Relaxed point defects in Sr3WN4 (C2/c)

Each is one defect in a periodic cell, named by the atoms that it adds and removes. Nearby atoms may have rearranged, and its site needn't be the most stable one. Unless it was free, the lattice is the bulk crystal's, which may come from another functional.

N in place of one W atom (N25Sr18W5, charge +4, atomic moments summing to 0.6 μB), loosely relaxed in r2SCAN+rVV10:
48
Lattice="-1.3852 0 9.7907 -8.9001 -5.1497 0.0046 8.9001 -5.1497 -0.0046" pbc="T T T"
Sr 5.703 -4.002 0.52
N 4.395 -6.33 0.565
Sr 0.285 -3.384 0.831
Sr 2.41 -7.874 1.248
N -1.27 -7.921 1.4
N 0.79 -5.762 1.549
N -2.099 -2.855 1.522
N -6.587 -5.199 1.683
N 3.838 -2.703 1.725
W 5.419 -6.852 2.06
Sr -3.494 -4.966 2.257
Sr -0.323 -10.181 2.512
W -0.398 -6.799 2.589
W -6.147 -6.688 2.729
N 6.023 -5.347 2.975
Sr 2.802 -4.822 2.971
N -4.62 -2.668 3.221
N 1.217 -2.452 3.282
N 0.563 -7.988 3.669
N -1.638 -5.892 3.733
Sr -3.249 -8.111 3.851
Sr -0.939 -3.428 4.004
N -5.144 -6.118 4.221
Sr -6.295 -3.889 4.548
Sr 5.023 -6.405 5.305
N 3.948 -4.122 5.41
Sr -0.315 -6.799 5.754
Sr 2.01 -2.484 5.81
Sr -3.509 -5.541 6.122
N -1.761 -2.241 6.088
N 0.259 -4.48 6.395
N -2.51 -7.84 6.631
N 2.34 -7.268 6.948
N -6.382 -5.2 7.014
W 4.802 -3.681 7.014
W -0.987 -3.412 7.314
Sr -1.185 -0.161 7.505
N -5.646 -4.5 7.623
N 1.474 -7.647 7.661
N 5.243 -5.272 7.902
N 3.559 -2.763 8.069
N -2.309 -4.397 8.236
N 0.533 -7.982 8.313
Sr 1.944 -4.887 8.325
N -0.057 -2.322 8.521
Sr -4.129 -2.524 8.761
Sr -1.984 -6.709 9.067
Sr -6.915 -6.389 9.352

N in place of one W atom (N25Sr18W5, charge -2, atomic moments summing to 0.7 μB), loosely relaxed in r2SCAN+rVV10:
48
Lattice="-1.3852 0 9.7907 -8.9001 -5.1497 0.0046 8.9001 -5.1497 -0.0046" pbc="T T T"
Sr 5.594 -3.781 0.407
N 4.568 -6.144 0.485
Sr 2.82 -8.113 0.715
Sr 0.326 -3.491 0.834
N -1.063 -8.038 1.085
N 1.006 -5.876 1.411
N -1.789 -2.368 1.692
N -6.847 -5.267 1.771
N 3.866 -2.556 1.828
W 5.482 -6.627 2.049
Sr -3.553 -4.815 2.091
W -0.278 -6.898 2.344
Sr -0.419 -10.191 2.42
W -6.263 -6.691 2.827
Sr 2.881 -4.844 2.946
N 5.855 -5.058 2.973
N -4.584 -2.547 3.071
N -1.527 -5.873 3.334
N 1.248 -2.704 3.346
N 0.441 -8.035 3.626
Sr -3.356 -7.822 3.947
Sr -0.991 -3.503 4.016
N -5.357 -6.081 4.342
Sr -6.322 -3.748 4.555
Sr 5.052 -6.424 5.328
N 3.801 -4.113 5.443
Sr -0.428 -6.841 5.631
Sr 1.874 -2.355 5.931
N -1.69 -2.262 6.071
N 0.293 -4.544 6.449
N -2.544 -7.852 6.469
N 3.46 -7.714 6.566
N -7.559 -4.943 6.854
W 4.752 -3.559 6.96
Sr -4.725 -5.031 7.345
W -0.984 -3.449 7.335
N -7.467 -3.818 7.507
Sr -1.186 -0.096 7.472
Sr 2.347 -5.814 7.654
N 0.454 -8.163 7.914
N -5.306 -7.623 7.976
N 5.18 -5.077 7.95
N -2.271 -4.427 8.291
N -0.243 -2.278 8.576
Sr -1.638 -6.8 8.807
Sr -3.999 -2.437 8.878
Sr -7.031 -6.313 9.394
N -5.527 -4.372 9.631

N in place of one W atom (N25Sr18W5, charge -4, atomic moments summing to 0.3 μB), loosely relaxed in r2SCAN+rVV10:
48
Lattice="-1.3852 0 9.7907 -8.9001 -5.1497 0.0046 8.9001 -5.1497 -0.0046" pbc="T T T"
Sr 5.769 -3.838 0.494
N 4.73 -6.149 0.56
N 1.529 -5.559 0.666
Sr 0.353 -3.449 0.796
Sr 2.605 -7.897 1.022
N -1.991 -2.801 1.559
N -1.58 -7.444 1.674
N 4.016 -2.472 1.737
Sr -3.674 -4.791 1.88
N -6.684 -5.243 1.997
W 5.616 -6.705 2.096
N -1.567 -6.186 2.089
Sr -0.172 -9.473 2.532
W -6.172 -6.827 2.844
N 6.309 -5.25 3.048
Sr 2.185 -5.421 3.065
N -4.504 -2.561 3.137
N 1.295 -2.855 3.274
N -1.733 -5.87 3.386
N 1.019 -7.622 3.666
Sr -3.328 -8.018 3.886
Sr -1.048 -3.387 3.952
N -5.272 -6.322 4.406
Sr -6.203 -3.917 4.47
Sr 4.934 -6.468 5.372
N 3.886 -4.214 5.463
Sr -0.353 -6.837 5.554
Sr 1.906 -2.553 5.891
N -1.774 -2.209 6.049
N 0.14 -4.481 6.246
N -2.647 -7.757 6.463
N -5.434 -2.875 6.705
Sr -4.274 -5.576 6.855
N -7.308 -5.236 6.855
W 4.795 -3.676 6.995
W -1.078 -3.455 7.242
Sr -1.002 -0.041 7.442
W -6.814 -3.654 7.707
N 5.389 -5.169 7.918
N 0.585 -7.712 8.038
N -5.302 -7.784 8.053
N -2.4 -4.445 8.16
Sr 1.611 -5.337 8.543
N -0.171 -2.406 8.484
Sr -3.983 -2.397 8.808
Sr -1.649 -6.669 9.251
N -5.996 -4.161 9.325
Sr -7.056 -6.465 9.362

Sr in place of one N atom (N23Sr19W6, charge +1, atomic moments summing to 0.9 μB), loosely relaxed in r2SCAN+rVV10:
48
Lattice="-1.3852 0 9.7907 -8.9001 -5.1497 0.0046 8.9001 -5.1497 -0.0046" pbc="T T T"
Sr 5.658 -3.789 0.445
N 4.648 -6.081 0.68
Sr 2.708 -7.822 0.945
Sr 0.34 -3.51 0.906
N -1.103 -7.865 1.033
N -1.955 -2.758 1.603
Sr -0.114 -10.15 1.71
N 1.003 -5.833 1.679
N -6.452 -5.102 1.905
Sr -3.551 -4.82 1.946
N 3.833 -2.651 1.949
W 5.639 -6.678 2.155
W -0.363 -6.904 2.436
W -6.18 -6.62 2.937
Sr 2.983 -4.881 2.978
N 6.358 -5.232 3.129
N -4.509 -2.466 3.191
N -1.654 -5.927 3.406
N 1.033 -2.208 3.397
N 0.27 -8.254 3.588
Sr -3.278 -7.927 3.95
Sr -0.968 -3.617 4.039
Sr -6.313 -3.71 4.319
N -5.262 -6.095 4.473
Sr -0.54 -0.194 4.7
N 3.841 -4.191 5.437
Sr 5.025 -6.526 5.475
Sr -0.361 -6.867 5.734
Sr 1.922 -2.445 5.955
N -1.544 -2.093 6.075
N 0.283 -4.488 6.43
N -2.542 -7.861 6.546
N -5.641 -2.774 6.624
Sr -4.295 -5.46 6.899
W 4.779 -3.653 6.974
W -0.968 -3.393 7.33
W -6.912 -3.613 7.697
Sr 7.712 -5.189 7.832
Sr 2.219 -5.509 7.851
N 5.162 -5.19 7.946
N -5.304 -7.737 7.987
N 0.612 -7.637 8.216
N -2.342 -4.362 8.171
N -0.187 -2.368 8.667
Sr -1.624 -6.688 8.855
Sr -4.022 -2.463 8.874
N -5.921 -4.23 9.16
Sr -7.012 -6.491 9.475

Sr in place of one N atom (N23Sr19W6, charge +3), loosely relaxed in r2SCAN+rVV10:
48
Lattice="-1.3852 0 9.7907 -8.9001 -5.1497 0.0046 8.9001 -5.1497 -0.0046" pbc="T T T"
Sr 5.659 -3.785 0.478
N 4.661 -6.099 0.678
Sr 2.728 -7.83 0.922
N -1.004 -7.979 0.991
Sr 0.352 -3.57 0.997
N -1.942 -2.776 1.574
Sr -0.15 -10.243 1.677
N 1.045 -5.912 1.696
N -6.474 -5.116 1.835
N 3.777 -2.684 1.931
Sr -3.537 -4.841 1.962
W 5.664 -6.698 2.144
W -0.338 -6.975 2.419
W -6.21 -6.618 2.898
Sr 3.02 -4.932 2.974
N 6.411 -5.26 3.114
N -4.463 -2.491 3.195
N -1.628 -5.948 3.341
N 0.978 -2.146 3.389
N 0.256 -8.287 3.635
Sr -3.282 -7.941 3.951
Sr -1.013 -3.592 4.078
Sr -6.288 -3.704 4.249
N -5.263 -6.087 4.414
Sr -0.529 -0.191 4.722
Sr 5.043 -6.514 5.472
N 3.874 -4.207 5.472
Sr -0.366 -6.769 5.73
Sr 1.963 -2.478 5.904
N -1.52 -2.004 6.134
N -2.518 -7.853 6.552
N 3.144 -7.8 6.583
N 0.296 -4.394 6.555
Sr -4.27 -5.488 6.84
W 4.81 -3.654 7.001
W -0.983 -3.289 7.409
W -6.91 -3.594 7.657
Sr 2.24 -5.476 7.873
Sr 7.694 -5.113 7.925
N -5.28 -7.732 7.988
N 5.209 -5.171 8.012
N -2.38 -4.316 8.109
N 0.533 -7.74 8.174
N -0.356 -2.206 8.809
Sr -1.641 -6.624 8.857
Sr -4.024 -2.465 8.872
N -5.961 -4.305 9.051
Sr -7.018 -6.572 9.461

Sr in place of one N atom (N23Sr19W6, charge +5), loosely relaxed in r2SCAN+rVV10:
48
Lattice="-1.3852 0 9.7907 -8.9001 -5.1497 0.0046 8.9001 -5.1497 -0.0046" pbc="T T T"
Sr -2.774 -5.675 0.07
N 4.516 -6.423 0.327
Sr 5.583 -3.954 0.414
Sr 0.214 -3.495 0.937
N -1.425 -7.63 1.117
Sr 2.395 -7.801 1.163
N 0.892 -5.777 1.616
N -6.618 -5.173 1.568
N -2.173 -2.953 1.595
N 3.861 -2.593 1.727
W 5.382 -6.843 1.963
Sr -0.367 -10.164 2.207
W -0.458 -6.756 2.471
W -6.183 -6.618 2.692
N 5.987 -5.277 2.772
Sr -3.695 -4.705 2.826
Sr 2.823 -4.756 2.984
N 4.094 -7.6 3.118
N 1.206 -2.423 3.228
N 0.287 -8.1 3.521
N -1.604 -5.781 3.615
Sr -3.225 -8.048 3.831
Sr -0.898 -3.403 4.108
N -5.272 -6.026 4.243
Sr -6.564 -3.816 4.556
Sr 4.916 -6.365 5.236
N 3.842 -4.045 5.519
Sr -0.317 -6.759 5.68
Sr 1.969 -2.298 5.806
N -2.098 -2.516 6.148
N -2.477 -7.773 6.392
Sr -3.923 -5.387 6.36
N 0.253 -4.355 6.516
N 3.27 -7.794 6.747
N -7.319 -5.044 6.964
W 4.86 -3.455 6.987
Sr -1.102 -0.085 7.157
W -1.162 -3.502 7.407
Sr 2.245 -5.459 7.752
W -6.775 -3.555 7.848
N 5.32 -4.945 7.995
N 0.696 -7.625 8.111
N -5.026 -7.357 8.06
N -2.422 -4.62 8.361
N -0.655 -2.185 8.628
Sr -3.702 -2.165 8.721
Sr -1.533 -6.948 8.812
Sr -7.337 -6.667 9.237

Sr in place of one N atom (N23Sr19W6, charge +2, atomic moments summing to 0.4 μB), loosely relaxed in r2SCAN+rVV10:
48
Lattice="-1.3852 0 9.7907 -8.9001 -5.1497 0.0046 8.9001 -5.1497 -0.0046" pbc="T T T"
Sr 5.661 -3.813 0.452
N 4.654 -6.115 0.664
Sr 2.712 -7.824 0.927
Sr 0.354 -3.536 0.923
N -1.117 -7.879 1.092
N -1.953 -2.785 1.576
Sr -0.11 -10.18 1.75
N 1.016 -5.87 1.695
N -6.419 -5.092 1.886
N 3.801 -2.675 1.941
Sr -3.527 -4.846 1.978
W 5.652 -6.702 2.138
W -0.355 -6.916 2.48
W -6.183 -6.611 2.925
Sr 3.006 -4.911 2.974
N 6.366 -5.264 3.131
N -4.486 -2.495 3.175
N -1.632 -5.906 3.427
N 0.995 -2.108 3.396
N 0.259 -8.251 3.67
Sr -3.276 -7.935 3.935
Sr -0.974 -3.566 4.046
Sr -6.289 -3.711 4.267
N -5.244 -6.092 4.451
Sr -0.579 -0.153 4.758
Sr 5.032 -6.507 5.448
N 3.849 -4.185 5.43
Sr -0.394 -6.781 5.753
Sr 1.936 -2.446 5.925
N -1.564 -2.072 6.112
N 0.295 -4.438 6.415
N -2.543 -7.858 6.543
N 3.188 -7.818 6.592
Sr -4.243 -5.494 6.857
W 4.78 -3.655 6.971
W -0.966 -3.381 7.339
W -6.895 -3.576 7.662
Sr 2.22 -5.464 7.843
N 5.158 -5.197 7.941
Sr -1.233 -0.066 7.92
N -5.302 -7.738 7.983
N 0.597 -7.645 8.161
N -2.325 -4.39 8.159
N -0.203 -2.357 8.693
Sr -1.646 -6.717 8.898
Sr -4.002 -2.473 8.861
N -5.947 -4.288 9.06
Sr -7.013 -6.541 9.489

Sr in place of one N atom (N23Sr19W6, charge +4, atomic moments summing to 0.5 μB), loosely relaxed in r2SCAN+rVV10:
48
Lattice="-1.3852 0 9.7907 -8.9001 -5.1497 0.0046 8.9001 -5.1497 -0.0046" pbc="T T T"
Sr 5.671 -3.782 0.49
N 4.654 -6.108 0.659
Sr 2.736 -7.843 0.902
N -0.979 -7.999 0.996
Sr 0.35 -3.579 0.991
N -1.94 -2.77 1.561
N 1.051 -5.935 1.694
Sr -9.031 -5.124 1.663
N -6.453 -5.103 1.852
Sr -3.523 -4.843 1.992
N 3.789 -2.657 1.973
W 5.664 -6.696 2.126
W -0.328 -6.992 2.43
W -6.217 -6.598 2.928
Sr 3.031 -4.933 2.946
N 6.393 -5.245 3.09
N -4.45 -2.493 3.186
N -1.617 -5.95 3.341
N 0.961 -2.121 3.373
N 0.246 -8.288 3.68
Sr -3.279 -7.95 3.953
Sr -1.02 -3.577 4.071
Sr -6.28 -3.668 4.208
N -5.307 -6.053 4.472
Sr -0.587 -0.197 4.68
Sr 5.032 -6.514 5.468
N 3.881 -4.207 5.467
Sr -0.4 -6.718 5.714
Sr 1.963 -2.533 5.886
N -1.53 -1.994 6.141
N -2.512 -7.86 6.579
N 3.122 -7.793 6.615
N 0.294 -4.386 6.578
Sr -4.18 -5.518 6.818
W 4.799 -3.651 7.004
W -0.975 -3.268 7.423
W -6.933 -3.668 7.588
Sr 2.242 -5.484 7.889
Sr 7.631 -5.11 7.917
N -5.292 -7.713 7.972
N 5.182 -5.173 8.013
N 0.576 -7.768 8.15
N -2.353 -4.308 8.142
N -0.341 -2.167 8.812
Sr -1.602 -6.617 8.888
Sr -4.029 -2.477 8.86
N -5.996 -4.294 9.012
Sr -7.003 -6.596 9.515

Sr in place of one W atom (N24Sr19W5, charge -4), loosely relaxed in r2SCAN+rVV10:
48
Lattice="-1.3852 0 9.7907 -8.9001 -5.1497 0.0046 8.9001 -5.1497 -0.0046" pbc="T T T"
N 4.617 -6.147 0.502
Sr 5.784 -3.875 0.462
Sr 0.34 -3.287 0.792
Sr 2.534 -7.826 0.959
N -1.029 -8.012 1.332
N 0.852 -5.596 1.474
N -1.911 -2.646 1.64
N -6.626 -5.198 1.918
Sr -3.534 -4.782 1.904
N 3.968 -2.624 1.892
W 5.54 -6.663 2.053
W -0.306 -6.712 2.461
W -6.137 -6.706 2.898
N 6.05 -5.144 3.007
Sr 2.798 -4.849 3.041
Sr -0.203 -10.077 3.143
N -4.608 -2.485 3.051
N 1.288 -2.657 3.303
N -1.656 -5.845 3.464
N 0.753 -7.627 3.645
Sr -3.269 -7.856 3.948
Sr -0.971 -3.526 4.035
N -5.224 -6.166 4.429
Sr -6.262 -3.808 4.491
Sr 4.935 -6.471 5.333
N 3.841 -4.153 5.367
N -8.309 -5.061 5.565
Sr -0.327 -6.952 5.83
Sr 1.759 -2.261 5.868
N -1.924 -2.443 6.095
N 0.263 -4.463 6.27
N -2.708 -7.665 6.519
N 3.353 -7.761 6.609
W 4.702 -3.607 6.933
Sr -4.183 -5.409 7.131
Sr -1.199 -0.17 7.194
W -0.966 -3.464 7.299
Sr -7.137 -4.022 7.627
Sr 2.185 -5.709 7.78
N 5.218 -5.115 7.889
N -5.422 -7.787 7.974
N 0.427 -7.397 8.347
N -2.15 -4.425 8.375
N -0.133 -2.191 8.406
Sr -4.069 -2.538 8.746
Sr -1.747 -6.799 8.988
N -5.41 -4.692 9.299
Sr -6.927 -6.575 9.534

Sr in place of one W atom (N24Sr19W5, charge -3, atomic moments summing to 0.7 μB), loosely relaxed in r2SCAN+rVV10:
48
Lattice="-1.3852 0 9.7907 -8.9001 -5.1497 0.0046 8.9001 -5.1497 -0.0046" pbc="T T T"
N 4.611 -6.141 0.502
Sr 5.768 -3.869 0.466
Sr 0.343 -3.319 0.817
Sr 2.582 -7.875 0.895
N -1.03 -8.03 1.349
N 0.877 -5.646 1.465
N -1.904 -2.638 1.623
N -6.64 -5.204 1.939
Sr -3.528 -4.774 1.919
N 3.955 -2.619 1.903
W 5.548 -6.662 2.043
W -0.3 -6.725 2.47
W -6.143 -6.707 2.92
Sr -0.224 -10.052 3.044
N 6.05 -5.15 3.017
Sr 2.811 -4.859 3.025
N -4.574 -2.515 3.039
N 1.277 -2.649 3.341
N -1.658 -5.829 3.437
N 0.705 -7.645 3.701
Sr -3.272 -7.858 3.943
Sr -0.987 -3.515 4.039
N -5.232 -6.148 4.449
Sr -6.233 -3.778 4.427
Sr 4.958 -6.455 5.324
N 3.821 -4.146 5.388
N -8.339 -5.088 5.554
Sr -0.366 -6.883 5.842
Sr 1.804 -2.336 5.9
N -1.874 -2.37 6.111
N 0.268 -4.441 6.3
N -2.707 -7.674 6.508
N -5.502 -2.673 6.572
W 4.697 -3.594 6.944
Sr -4.166 -5.387 7.07
W -0.958 -3.434 7.317
Sr -1.234 -0.126 7.321
Sr -7.104 -4.09 7.554
Sr 2.195 -5.77 7.766
N 5.199 -5.103 7.912
N -5.396 -7.726 7.979
N 0.421 -7.491 8.281
N -2.164 -4.418 8.356
N -0.136 -2.181 8.451
Sr -4.07 -2.529 8.736
Sr -1.726 -6.803 8.993
N -5.518 -4.595 9.316
Sr -6.944 -6.572 9.557

W in place of one N atom (N23Sr18W7, charge +1, atomic moments summing to 1.3 μB), loosely relaxed in r2SCAN+rVV10:
48
Lattice="-1.3852 0 9.7907 -8.9001 -5.1497 0.0046 8.9001 -5.1497 -0.0046" pbc="T T T"
W 2.118 -6.24 0.389
Sr 5.516 -3.927 0.417
Sr 0.475 -3.369 0.784
N 3.989 -6.185 0.989
N -1.214 -7.943 1.144
N -7.086 -5.675 1.543
N -1.943 -2.391 1.495
Sr -6.115 -3.467 1.643
Sr -3.098 -4.952 1.723
N 4 -2.533 1.852
W -0.086 -6.873 2.146
W 5.408 -6.746 2.209
Sr -0.497 -10.171 2.305
W -6.235 -6.761 2.791
N -1.189 -5.725 3.172
N 5.871 -5.22 3.153
Sr 2.851 -4.811 3.196
N 0.715 -8.015 3.402
N -4.271 -2.807 3.396
N 1.356 -2.797 3.388
Sr -3.253 -7.877 3.828
Sr -0.991 -3.374 3.98
N -5.39 -6.001 4.311
Sr -6.388 -3.793 4.779
Sr -0.402 -6.751 5.435
Sr 5.004 -6.435 5.441
N 3.754 -4.138 5.515
Sr 1.825 -2.266 5.884
N -1.738 -2.16 6.056
N 0.145 -4.44 6.167
N -2.605 -7.708 6.333
Sr -4.355 -5.39 6.78
N 3.144 -7.608 6.878
W 4.802 -3.551 6.941
N -7.461 -4.874 6.955
W -1.071 -3.439 7.226
Sr -1.068 -0.138 7.425
Sr 2.078 -5.253 7.5
N -5.184 -7.58 7.989
N 5.277 -5.027 7.981
W -6.915 -3.434 7.992
N -2.473 -4.368 8.106
N -0.213 -2.318 8.425
N 0.579 -7.347 8.571
Sr -1.961 -6.785 8.697
Sr -3.925 -2.352 8.795
Sr -7.053 -6.487 9.325
N -5.887 -4.132 9.376

W in place of one N atom (N23Sr18W7, charge -1, atomic moments summing to 1.5 μB), loosely relaxed in r2SCAN+rVV10:
48
Lattice="-1.3852 0 9.7907 -8.9001 -5.1497 0.0046 8.9001 -5.1497 -0.0046" pbc="T T T"
N 4.533 -6.037 0.506
Sr 5.729 -3.752 0.452
Sr 2.601 -7.939 0.892
Sr 0.245 -3.467 0.89
N -1.009 -7.987 1.138
N 1.042 -5.785 1.327
N -1.908 -2.5 1.499
Sr -3.495 -4.761 1.667
N -6.738 -5.187 1.894
N -4.866 -7.514 2.03
W 5.547 -6.586 1.987
W -0.292 -6.706 2.295
Sr -0.308 -10.013 2.694
Sr 2.981 -4.766 2.745
W -6.268 -6.629 2.957
N 6.01 -5.07 2.972
N -4.465 -2.536 3.002
N -1.65 -5.682 3.142
N 1.265 -2.738 3.214
N 0.529 -7.74 3.562
Sr -3.199 -7.819 3.936
Sr -1.122 -3.438 4.065
Sr -6.234 -3.454 4.299
N -5.802 -5.999 4.73
Sr 4.995 -6.407 5.304
N 3.949 -4.144 5.338
Sr -0.314 -7.108 5.769
Sr 1.817 -3.036 5.838
W -7.381 -5.378 5.887
N -2.042 -2.52 6.239
N -2.715 -7.596 6.528
N 0.056 -4.727 6.496
N 3.147 -7.561 6.627
W 4.776 -3.622 6.946
Sr -4.33 -5.514 7.059
W -1.151 -3.614 7.437
Sr -1.119 -0.266 7.525
W -6.881 -3.636 7.583
N 5.314 -5.13 7.875
Sr 2.099 -5.587 7.983
N 3.489 -2.744 7.999
N 0.556 -7.768 8.224
N -2.411 -4.505 8.505
N -0.277 -2.44 8.595
Sr -4.009 -2.388 8.697
Sr -1.618 -6.828 8.841
N -5.855 -4.3 9.081
Sr -7.093 -6.508 9.353

W in place of one N atom (N23Sr18W7, charge -3, atomic moments summing to 1.6 μB), loosely relaxed in r2SCAN+rVV10:
48
Lattice="-1.3852 0 9.7907 -8.9001 -5.1497 0.0046 8.9001 -5.1497 -0.0046" pbc="T T T"
N 4.642 -6.178 0.421
Sr 5.699 -3.854 0.385
Sr 2.781 -7.955 0.771
Sr 0.278 -3.78 0.993
N -1.217 -7.896 1.412
N -1.856 -2.688 1.523
N 1.16 -6.128 1.734
N -6.485 -5.158 1.825
N 4.088 -2.53 1.769
W 5.594 -6.718 1.945
Sr -3.382 -4.907 2.025
Sr -9.145 -5.166 2.299
W -0.26 -6.931 2.677
W -6.026 -6.673 2.803
N 6.037 -5.202 2.912
Sr 3.019 -4.785 2.904
N -4.447 -2.608 2.983
N 1.407 -2.683 3.179
N -1.411 -5.665 3.468
Sr -3.091 -7.961 3.93
N 0.089 -8.312 4.029
Sr -6.213 -3.716 4.206
Sr -0.951 -3.252 4.237
N -5.05 -6.088 4.294
Sr 5.015 -6.383 5.249
N 3.891 -4.079 5.287
W -8.54 -4.525 5.518
Sr 1.879 -2.268 5.77
Sr -0.529 -6.655 5.938
N 3.108 -7.572 6.439
N 0.231 -4.285 6.363
N -2.259 -2.618 6.456
N -2.77 -7.563 6.608
W 4.678 -3.546 6.904
Sr -4.266 -5.427 6.954
W 1.823 -8.596 7.4
W -1.106 -3.613 7.514
Sr 2.237 -5.387 7.715
N 5.065 -5.106 7.845
Sr -1.391 -0.341 7.758
N -5.496 -7.733 7.907
N 0.726 -7.277 8.191
N -2.188 -4.824 8.478
Sr -4.081 -2.492 8.643
N -5.991 -4.275 8.787
N -0.395 -2.469 8.795
Sr -1.603 -7.146 9.051
Sr -7.171 -6.417 9.331

W in place of one N atom (N23Sr18W7, charge -2, atomic moments summing to 1.9 μB), loosely relaxed in r2SCAN+rVV10:
48
Lattice="-1.3852 0 9.7907 -8.9001 -5.1497 0.0046 8.9001 -5.1497 -0.0046" pbc="T T T"
N 4.634 -6.184 0.43
Sr 5.685 -3.852 0.396
Sr 2.783 -7.95 0.764
Sr 0.292 -3.78 0.995
N -1.209 -7.895 1.39
N -1.827 -2.647 1.51
N 1.171 -6.131 1.78
N -6.52 -5.153 1.819
N 4.079 -2.514 1.779
W 5.603 -6.713 1.948
Sr -3.377 -4.907 2.008
Sr -9.138 -5.18 2.267
W -0.273 -6.944 2.664
W -6.045 -6.664 2.806
N 6.036 -5.193 2.919
Sr 3.035 -4.772 2.922
N -4.409 -2.631 2.989
N 1.394 -2.665 3.198
N -1.424 -5.677 3.458
Sr -3.108 -7.948 3.939
N 0.097 -8.293 4.025
Sr -6.206 -3.697 4.182
Sr -0.959 -3.261 4.23
N -5.093 -6.072 4.31
Sr 5.025 -6.381 5.255
N 3.886 -4.083 5.31
W -8.549 -4.534 5.492
Sr 1.885 -2.298 5.794
Sr -0.531 -6.65 5.931
N 3.099 -7.578 6.43
N 0.23 -4.298 6.361
N -2.239 -2.599 6.459
N -2.763 -7.564 6.607
Sr -4.259 -5.426 6.936
W 4.69 -3.55 6.92
W 1.823 -8.626 7.376
W -1.099 -3.605 7.517
Sr 2.233 -5.409 7.727
Sr -1.383 -0.343 7.763
N -5.477 -7.731 7.921
N 5.083 -5.099 7.88
N 0.696 -7.337 8.172
N -2.196 -4.8 8.481
Sr -4.078 -2.493 8.64
N -6.003 -4.286 8.765
N -0.381 -2.462 8.794
Sr -1.629 -7.119 9.03
Sr -7.153 -6.436 9.335

W in place of one Sr atom (N24Sr17W7, charge +4), loosely relaxed in r2SCAN+rVV10:
48
Lattice="-1.3852 0 9.7907 -8.9001 -5.1497 0.0046 8.9001 -5.1497 -0.0046" pbc="T T T"
N 4.501 -6.06 0.43
Sr 5.736 -3.8 0.501
Sr 0.369 -3.532 0.832
Sr 2.504 -7.867 0.952
N -0.961 -8.112 1.555
N -1.902 -2.418 1.585
N 3.9 -2.471 1.747
N 0.922 -5.87 1.753
N -6.788 -5.082 1.921
Sr -3.73 -4.722 1.889
W 5.404 -6.625 1.994
Sr -0.449 -0.166 2.452
W -0.382 -6.801 2.706
W -6.209 -6.625 2.802
N 5.847 -5.128 2.987
Sr 2.924 -4.746 2.961
N -4.707 -2.512 3.009
N -1.81 -5.743 3.105
N 1.232 -2.561 3.321
Sr -3.273 -7.833 3.804
Sr -1.027 -3.539 3.944
N -5.258 -6.078 4.323
Sr -6.477 -3.767 4.361
N 0.122 -7.67 4.476
Sr 5.008 -6.447 5.284
N 3.95 -4.105 5.59
Sr 2.02 -2.379 5.837
W -0.537 -6.989 6.08
N -0.18 -5.14 6.194
N -1.837 -2.518 6.174
N -2.333 -7.508 6.354
Sr -4.181 -5.3 6.618
N -5.563 -2.682 6.655
N -7.244 -5.19 6.775
W 5.029 -3.511 6.973
W -1.06 -3.758 7.303
Sr -0.887 -0.406 7.269
W -6.881 -3.591 7.593
N 0.346 -7.618 7.657
Sr 2.152 -5.402 7.836
N 5.593 -4.972 7.934
N -4.887 -7.544 8.053
N 0.18 -2.831 8.304
N -2.326 -4.459 8.46
Sr -3.98 -2.364 8.783
Sr -1.91 -6.857 9.163
N -6.141 -4.016 9.217
Sr -6.916 -6.469 9.272

W in place of one Sr atom (N24Sr17W7, charge +3, atomic moments summing to 0.8 μB), loosely relaxed in r2SCAN+rVV10:
48
Lattice="-1.3852 0 9.7907 -8.9001 -5.1497 0.0046 8.9001 -5.1497 -0.0046" pbc="T T T"
N 4.498 -6.053 0.462
Sr 5.739 -3.792 0.503
Sr 0.362 -3.531 0.813
Sr 2.489 -7.841 0.95
N -0.93 -8.127 1.494
N -1.908 -2.425 1.591
N 0.933 -5.84 1.769
N 3.907 -2.459 1.754
N -6.782 -5.074 1.927
Sr -3.766 -4.706 1.889
W 5.407 -6.623 2.014
Sr -0.442 -0.136 2.486
W -0.402 -6.799 2.662
W -6.206 -6.616 2.809
N -1.844 -5.743 3.038
N 5.864 -5.123 2.999
Sr 2.925 -4.739 2.981
N -4.711 -2.499 3.035
N 1.236 -2.553 3.321
Sr -3.261 -7.837 3.842
Sr -0.999 -3.58 3.933
N -5.263 -6.069 4.337
N 0.089 -7.684 4.385
Sr -6.504 -3.749 4.386
Sr 5.016 -6.459 5.302
N 3.96 -4.099 5.56
Sr 2.012 -2.364 5.847
W -0.484 -7 6.069
N -1.783 -2.515 6.136
N -0.083 -5.12 6.197
N -2.284 -7.666 6.381
Sr -4.184 -5.337 6.643
N 3.306 -7.804 6.659
N -7.31 -5.164 6.779
W 5.031 -3.549 6.973
W -1.022 -3.763 7.275
Sr -0.935 -0.366 7.257
W -6.921 -3.561 7.603
N 0.352 -7.556 7.78
Sr 2.155 -5.405 7.846
N 5.507 -5.049 7.938
N -4.878 -7.541 8.049
N 0.194 -2.837 8.313
N -2.314 -4.463 8.413
Sr -4.005 -2.38 8.798
Sr -1.894 -6.865 9.11
N -6.155 -4.009 9.214
Sr -6.913 -6.461 9.264
